Relaxed structures: I-42m Cu2ZnGeS4(103) on I4/mmm Ba4Sb2O(101)

1 cell of Cu2ZnGeS4(103) on 1 of Ba4Sb2O(101), with [010] along [010]; the film is strained by −0.2% and −0.2% in the plane and +0.2% along its normal. The learned potential PET-MAD placed the film on the substrate, for up to three pairs of terminations. DFT then relaxed up to 6 Å on each side of the interface, with the rest of the substrate held and the rest of the film rigid, and the same atoms of each slab alone.

The interface (20 Ba, 16 Cu, 8 Ge, 5 O, 32 S, 10 Sb and 8 Zn atoms), relaxed in r2SCAN+rVV10:
99
Lattice="5.2513 0 0 -2.6256 9.4861 0 0 0 61.44" pbc="T T F"
Ba 2.62 7.097 6.682
O -0.006 7.791 6.923
Ba 2.62 0.591 7.852
Sb 2.629 4.114 8.578
Ba 0.001 6.334 9.109
Sb 2.62 8.915 9.852
Ba 0.002 2.838 10.865
O 0 5.814 11.706
Ba 2.626 5.814 11.706
Ba 0 8.801 12.566
Sb 2.626 2.677 13.534
Ba 0 5.087 14.229
Sb 2.626 7.497 14.923
Ba 0 1.374 15.891
O 0 4.361 16.752
Ba 2.626 4.361 16.752
Ba 0 7.347 17.612
Sb 2.626 1.223 18.58
Ba 0 3.634 19.275
Sb 2.626 6.044 19.969
Ba 2.626 9.406 20.937
O 0 2.907 21.798
Ba 2.626 2.907 21.798
Ba 0 5.894 22.658
Sb 0 9.256 23.626
Ba 0 2.18 24.321
Sb 2.626 4.59 25.015
Ba 2.652 7.896 25.975
Ba 2.625 1.417 26.821
O -0.011 1.709 26.999
Ba 0.022 4.403 27.605
Sb 0.081 7.874 28.507
Ba 0.012 0.802 29.545
Sb 2.658 3.179 29.764
Ba 2.793 6.486 30.569
S 0.272 5.215 31.928
Ge 1.602 3.383 32.133
S 0.312 1.588 32.551
S 2.901 7.425 33.489
Cu -1.302 9.388 33.487
Zn -0.973 5.51 33.841
S 2.864 3.664 34.055
Cu 4.303 1.935 34.391
S 3.023 0.099 34.865
Ge 1.585 7.716 35.281
S 0.355 5.895 35.706
Cu 1.652 4.036 35.925
S 0.251 2.294 36.322
Zn 1.61 0.442 36.713
S 2.895 8.04 37.08
Cu -1.032 6.245 37.459
S 2.96 4.395 37.763
Ge 4.244 2.595 38.172
S 2.964 0.795 38.585
Cu 1.613 8.426 38.902
S 0.258 6.647 39.275
Zn 1.62 4.779 39.642
S 0.261 2.909 40.004
Cu 1.607 1.122 40.376
S -2.291 8.758 40.699
Ge -1.008 6.958 41.108
S 2.964 5.159 41.521
Cu 4.239 3.304 41.838
S 2.883 1.524 42.211
Zn 1.62 9.143 42.578
S 0.261 7.273 42.94
Cu 1.607 5.486 43.312
S 0.335 3.636 43.634
Ge 1.618 1.836 44.044
S 0.338 0.036 44.456
Cu -1.013 7.668 44.774
S 2.883 5.888 45.147
Zn -1.006 4.021 45.514
S 2.887 2.151 45.876
Cu 4.233 0.364 46.248
S 0.335 8 46.57
Ge 1.618 6.2 46.98
S 0.338 4.4 47.392
Cu 1.613 2.546 47.71
S 0.258 0.766 48.082
Zn -1.006 8.385 48.45
S 2.887 6.514 48.812
Cu -1.018 4.728 49.184
S 2.96 2.878 49.506
Ge 4.241 1.06 49.908
S 0.319 8.762 50.333
Cu 1.622 6.929 50.664
S 0.252 5.146 51.029
Zn 1.573 3.244 51.358
S 0.319 1.317 51.707
Cu -0.771 9.102 52.33
S 2.976 7.287 52.456
Ge -1.078 5.414 52.846
Cu 3.943 1.335 53.173
S 3.058 3.468 53.196
Zn 1.18 7.656 53.887
Cu 1.5 4.447 54.22
S 2.741 0.027 54.368
S -0.004 5.816 54.773

The slab of I4/mmm Ba4Sb2O(101) alone (20 Ba, 5 O and 10 Sb atoms), relaxed in r2SCAN+rVV10:
35
Lattice="5.2513 0 0 -2.6256 9.4861 0 0 0 38.4" pbc="T T F"
Ba 2.62 7.097 7.248
O -0.006 7.791 7.489
Ba 2.62 0.591 8.418
Sb 2.629 4.114 9.145
Ba 0.001 6.334 9.676
Sb 2.62 8.915 10.418
Ba 0.002 2.838 11.432
O 0 5.814 12.272
Ba 2.626 5.814 12.272
Ba 0 8.801 13.132
Sb 2.626 2.677 14.101
Ba 0 5.087 14.795
Sb 2.626 7.497 15.489
Ba 0 1.374 16.458
O 0 4.361 17.318
Ba 2.626 4.361 17.318
Ba 0 7.347 18.178
Sb 2.626 1.223 19.147
Ba 0 3.634 19.841
Sb 2.626 6.044 20.535
Ba 2.626 9.406 21.504
O 0 2.907 22.364
Ba 2.626 2.907 22.364
Ba 0 5.894 23.225
Sb 0 9.256 24.193
Ba 0 2.18 24.887
Sb 2.626 4.59 25.581
Ba 2.626 8.076 26.645
Ba 2.626 1.433 27.407
O 0 1.171 27.495
Ba 0 4.612 28.131
Sb 0 7.899 29.434
Ba 0.001 1.032 30.102
Sb 2.626 3.333 30.25
Ba 2.625 6.424 31.155

The strained slab of I-42m Cu2ZnGeS4(103) alone (16 Cu, 8 Ge, 32 S and 8 Zn atoms), relaxed in r2SCAN+rVV10:
64
Lattice="5.2513 0 0 -2.6256 9.4861 0 0 0 36" pbc="T T F"
S 0.304 5.106 6.59
S 0.386 1.457 7.075
Ge 1.176 3.411 7.52
S 2.776 7.422 7.984
Cu -1.312 9.312 8.199
Zn -1.062 5.658 8.372
S 2.959 3.62 8.804
Cu 4.457 1.86 8.984
S 3.052 0.08 9.507
Ge 1.634 7.687 9.866
S 0.319 5.913 10.291
Cu 1.626 4.074 10.588
S 0.282 2.271 10.987
Zn 1.639 0.396 11.353
S 2.897 8.017 11.712
Cu -1.014 6.23 12.095
S 2.969 4.38 12.41
Ge 4.252 2.58 12.819
S 2.972 0.78 13.232
Cu 1.621 8.411 13.55
S 0.266 6.632 13.922
Zn 1.628 4.764 14.29
S 0.27 2.894 14.652
Cu 1.615 1.107 15.024
S -2.283 8.744 15.346
Ge -0.999 6.944 15.755
S 2.972 5.144 16.168
Cu 4.247 3.289 16.486
S 2.892 1.51 16.858
Zn 1.628 9.128 17.226
S 0.27 7.258 17.588
Cu 1.615 5.471 17.959
S 0.343 3.622 18.282
Ge 1.627 1.822 18.691
S 0.347 0.022 19.104
Cu -1.004 7.653 19.422
S 2.892 5.874 19.794
Zn -0.997 4.006 20.162
S 2.895 2.136 20.523
Cu 4.241 0.349 20.895
S 0.343 7.986 21.218
Ge 1.626 6.186 21.627
S 0.347 4.386 22.04
Cu 1.621 2.531 22.358
S 0.266 0.752 22.73
Zn -0.997 8.37 23.098
S 2.895 6.5 23.459
Cu -1.01 4.713 23.831
S 2.969 2.864 24.154
Ge 4.25 1.046 24.556
S 0.327 8.748 24.981
Cu 1.631 6.915 25.311
S 0.26 5.132 25.676
Zn 1.582 3.229 26.005
S 0.327 1.302 26.354
Cu -0.762 9.087 26.978
S 2.985 7.272 27.103
Ge -1.07 5.4 27.493
Cu 3.951 1.32 27.82
S 3.067 3.454 27.843
Zn 1.188 7.642 28.534
Cu 1.508 4.433 28.868
S 2.749 0.012 29.015
S 0.004 5.801 29.421

The interface (20 Ba, 16 Cu, 8 Ge, 5 O, 32 S, 10 Sb and 8 Zn atoms), relaxed in r2SCAN+rVV10:
99
Lattice="5.2513 0 0 -2.6256 9.4861 0 0 0 60.48" pbc="T T F"
Ba 2.621 0.869 6.641
Sb 2.624 3.951 7.557
Ba -0.004 6.231 7.674
Sb 2.619 8.864 8.365
Ba -0.003 2.645 9.666
O -0.003 6.107 10.277
Ba 2.623 5.836 10.389
Ba -0.001 8.694 11.146
Sb 2.626 2.677 12.198
Ba 0 5.087 12.893
Sb 2.626 7.497 13.587
Ba 0 1.374 14.555
O 0 4.361 15.416
Ba 2.626 4.361 15.416
Ba 0 7.347 16.276
Sb 2.626 1.223 17.244
Ba 0 3.634 17.939
Sb 2.626 6.044 18.633
Ba 2.626 9.406 19.601
O 0 2.907 20.462
Ba 2.626 2.907 20.462
Ba 0 5.894 21.322
Sb 0 9.256 22.291
Ba 0 2.18 22.985
Sb 2.626 4.59 23.679
Ba 2.626 7.953 24.648
O 0 1.454 25.508
Ba 2.626 1.454 25.508
Ba 0.013 4.405 26.235
Sb 0.068 7.766 27.067
Ba -0.045 0.698 28.18
Sb 2.482 2.946 28.788
Ba 2.72 6.384 29.126
O -2.188 8.568 29.894
Ba 0.163 8.968 30.651
S 0.004 5.46 30.928
Ge 1.287 3.548 31.089
S -0.062 1.797 31.555
S 2.426 7.59 32.605
Cu 0.661 0.176 32.842
Zn -1.357 5.651 32.81
S 2.487 3.816 33.079
Cu 3.927 2.05 33.42
S 2.599 0.226 33.98
Ge 1.173 7.801 34.416
S -0.104 6.005 34.768
Cu 1.25 4.169 34.949
S -0.185 2.441 35.401
Zn 1.146 0.584 35.81
S 2.468 8.162 36.21
Cu -1.462 6.354 36.535
S 2.51 4.523 36.848
Ge 3.793 2.723 37.257
S 2.513 0.923 37.67
Cu 1.163 8.554 37.988
S -0.193 6.774 38.36
Zn 1.17 4.907 38.728
S -0.189 3.037 39.09
Cu 1.157 1.25 39.462
S 2.51 8.887 39.784
Ge -1.458 7.087 40.193
S 2.514 5.287 40.606
Cu 3.788 3.432 40.924
S 2.433 1.652 41.296
Zn 1.17 9.271 41.664
S -0.189 7.401 42.026
Cu 1.157 5.614 42.398
S -0.116 3.765 42.72
Ge 1.168 1.964 43.129
S 5.139 0.165 43.542
Cu -1.463 7.796 43.86
S 2.433 6.016 44.232
Zn 3.795 4.149 44.6
S 2.437 2.279 44.962
Cu 3.782 0.492 45.334
S -0.116 8.129 45.656
Ge 1.168 6.328 46.065
S -0.112 4.528 46.478
Cu 1.163 2.674 46.796
S -0.193 0.894 47.168
Zn -1.456 8.513 47.536
S 2.437 6.643 47.898
Cu 3.782 4.856 48.27
S 2.51 3.006 48.592
Ge 3.791 1.189 48.994
S -0.132 8.891 49.419
Cu 1.172 7.057 49.75
S -0.198 5.275 50.114
Zn 1.123 3.372 50.444
S -0.132 1.445 50.793
Cu -1.221 9.23 51.416
S 2.526 7.415 51.542
Ge -1.528 5.542 51.931
Cu 3.492 1.463 52.259
S 2.608 3.596 52.282
Zn 0.73 7.784 52.972
Cu 1.05 4.575 53.306
S 2.29 0.155 53.454
S -0.454 5.944 53.859

The slab of I4/mmm Ba4Sb2O(101) alone (20 Ba, 5 O and 10 Sb atoms), relaxed in r2SCAN+rVV10:
35
Lattice="5.2513 0 0 -2.6256 9.4861 0 0 0 38.4" pbc="T T F"
Ba 2.621 0.869 7.252
Sb 2.624 3.951 8.167
Ba -0.004 6.231 8.284
Sb 2.619 8.864 8.976
Ba -0.003 2.645 10.277
O -0.003 6.107 10.887
Ba 2.623 5.836 10.999
Ba -0.001 8.694 11.757
Sb 2.626 2.677 12.809
Ba 0 5.087 13.503
Sb 2.626 7.497 14.197
Ba 0 1.374 15.166
O 0 4.361 16.026
Ba 2.626 4.361 16.026
Ba 0 7.347 16.887
Sb 2.626 1.223 17.855
Ba 0 3.634 18.549
Sb 2.626 6.044 19.244
Ba 2.626 9.406 20.212
O 0 2.907 21.072
Ba 2.626 2.907 21.072
Ba 0 5.894 21.933
Sb 0 9.256 22.901
Ba 0 2.18 23.595
Sb 2.626 4.59 24.29
Ba 2.626 7.953 25.258
O 0 1.454 26.118
Ba 2.626 1.454 26.118
Ba 0 4.413 26.956
Sb 0.014 7.84 27.956
Ba -0.017 0.919 28.722
Sb 2.613 3.143 29.256
Ba 2.644 6.642 29.923
O 2.727 8.923 30.917
Ba 2.587 0.117 31.153

The interface (20 Ba, 16 Cu, 8 Ge, 5 O, 32 S, 10 Sb and 8 Zn atoms), relaxed in r2SCAN+rVV10:
99
Lattice="5.2513 0 0 -2.6256 9.4861 0 0 0 61.44" pbc="T T F"
Ba 2.62 7.097 6.667
O -0.006 7.791 6.907
Ba 2.62 0.591 7.837
Sb 2.629 4.114 8.563
Ba 0.001 6.334 9.094
Sb 2.62 8.915 9.836
Ba 0.002 2.838 10.85
O 0 5.814 11.69
Ba 2.626 5.814 11.69
Ba 0 8.801 12.55
Sb 2.626 2.677 13.519
Ba 0 5.087 14.213
Sb 2.626 7.497 14.908
Ba 0 1.374 15.876
O 0 4.361 16.736
Ba 2.626 4.361 16.736
Ba 0 7.347 17.597
Sb 2.626 1.223 18.565
Ba 0 3.634 19.259
Sb 2.626 6.044 19.954
Ba 2.626 9.406 20.922
O 0 2.907 21.782
Ba 2.626 2.907 21.782
Ba 0 5.894 22.643
Sb 0 9.256 23.611
Ba 0 2.18 24.306
Sb 2.626 4.59 25
Ba 2.635 8.047 25.992
O 0.001 1.046 26.689
Ba 2.618 1.43 26.753
Ba 0.061 4.769 27.711
Sb 0.02 7.965 28.983
Ba -0.055 0.86 29.324
Sb 2.686 3.303 29.588
Ba 3.162 6.218 31.284
Cu -0.24 8.929 31.345
Zn 1.906 2.932 32.061
S 0.702 0.887 32.199
S 0.5 4.784 32.48
S 0.632 8.421 33.422
Cu 1.302 6.334 33.812
Ge 4.556 0.759 33.907
S 3.289 2.593 34.132
Cu -0.565 4.426 34.447
S 3.203 6.137 34.993
Zn -0.744 8.068 35.331
S 0.572 0.46 35.741
Cu 1.988 2.252 35.963
S 0.625 4.044 36.374
Ge 1.888 5.845 36.813
S 0.626 7.674 37.207
Cu 4.526 0.043 37.524
S 3.171 1.822 37.897
Zn -0.718 3.689 38.264
S 3.174 5.56 38.626
Cu -0.731 7.347 38.998
S -2.003 9.196 39.32
Ge 1.906 1.51 39.73
S 0.626 3.31 40.143
Cu 1.9 5.165 40.46
S 0.545 6.944 40.832
Zn 1.907 8.812 41.2
S 3.174 1.196 41.562
Cu -0.731 2.983 41.934
S 3.248 4.832 42.256
Ge -0.72 6.632 42.665
S -2 8.432 43.078
Cu 1.9 0.801 43.396
S 0.545 2.58 43.768
Zn 1.908 4.447 44.136
S 0.549 6.318 44.498
Cu 1.895 8.105 44.87
S 3.248 0.468 45.192
Ge 4.531 2.268 45.601
S 3.251 4.068 46.014
Cu -0.725 5.923 46.332
S -2.081 7.702 46.704
Zn 1.907 0.084 47.072
S 0.549 1.954 47.434
Cu 1.895 3.741 47.806
S 0.622 5.59 48.128
Ge 1.906 7.39 48.537
S 0.626 9.19 48.95
Cu 4.526 1.559 49.268
S 3.167 3.332 49.643
Zn -0.718 5.195 50.007
S 3.189 7.083 50.367
Cu -0.732 8.891 50.755
S 0.594 1.233 51.077
Ge 1.902 3.014 51.495
S 0.701 4.891 51.837
Cu 2.115 6.68 52.356
S 0.602 8.431 52.565
Zn 4.455 0.977 52.997
Cu -1.046 4.649 53.135
S 3.05 2.76 53.366
Ge -1.177 8.233 53.851
S 3.289 6.282 54.282
S 0.584 0.44 54.783

The strained slab of I-42m Cu2ZnGeS4(103) alone (16 Cu, 8 Ge, 32 S and 8 Zn atoms), relaxed in r2SCAN+rVV10:
64
Lattice="5.2513 0 0 -2.6256 9.4861 0 0 0 36" pbc="T T F"
S 0.292 1.136 6.583
S 0.414 4.827 6.974
Cu -0.828 9.235 7.09
Zn 1.483 2.975 7.474
S 0.723 8.264 8.138
Cu 1.61 6.145 8.172
Ge 4.457 0.729 8.508
S 3.269 2.605 8.906
Cu -0.486 4.421 9.011
S 3.241 6.117 9.628
Zn -0.745 8.039 9.991
S 0.545 0.453 10.317
Cu 1.907 2.244 10.692
S 0.604 4.076 11.013
Ge 1.913 5.855 11.436
S 0.633 7.677 11.847
Cu 4.533 0.045 12.165
S 3.178 1.825 12.537
Zn -0.711 3.692 12.905
S 3.182 5.562 13.266
Cu -0.724 7.349 13.639
S -1.996 9.199 13.961
Ge 1.913 1.513 14.37
S 0.633 3.313 14.783
Cu 1.908 5.167 15.101
S 0.552 6.947 15.473
Zn 1.915 8.814 15.841
S 3.182 1.198 16.202
Cu -0.724 2.985 16.574
S 3.255 4.835 16.897
Ge -0.713 6.635 17.306
S -1.993 8.435 17.719
Cu 1.907 0.803 18.037
S 0.552 2.583 18.409
Zn 1.915 4.45 18.777
S 0.556 6.321 19.138
Cu 1.902 8.107 19.51
S 3.255 0.471 19.833
Ge 4.538 2.271 20.242
S 3.258 4.071 20.655
Cu -0.718 5.926 20.972
S -2.074 7.705 21.345
Zn 1.915 0.086 21.712
S 0.556 1.957 22.074
Cu 1.902 3.744 22.446
S 0.629 5.593 22.769
Ge 1.913 7.393 23.178
S 0.633 9.193 23.591
Cu 4.533 1.562 23.908
S 3.174 3.335 24.284
Zn -0.711 5.198 24.647
S 3.196 7.085 25.007
Cu -0.725 8.893 25.396
S 0.601 1.236 25.717
Ge 1.91 3.017 26.136
S 0.708 4.893 26.477
Cu 2.122 6.682 26.996
S 0.609 8.434 27.205
Zn 4.462 0.979 27.637
Cu -1.039 4.652 27.776
S 3.057 2.763 28.007
Ge -1.17 8.235 28.491
S 3.296 6.285 28.922
S 0.591 0.443 29.423
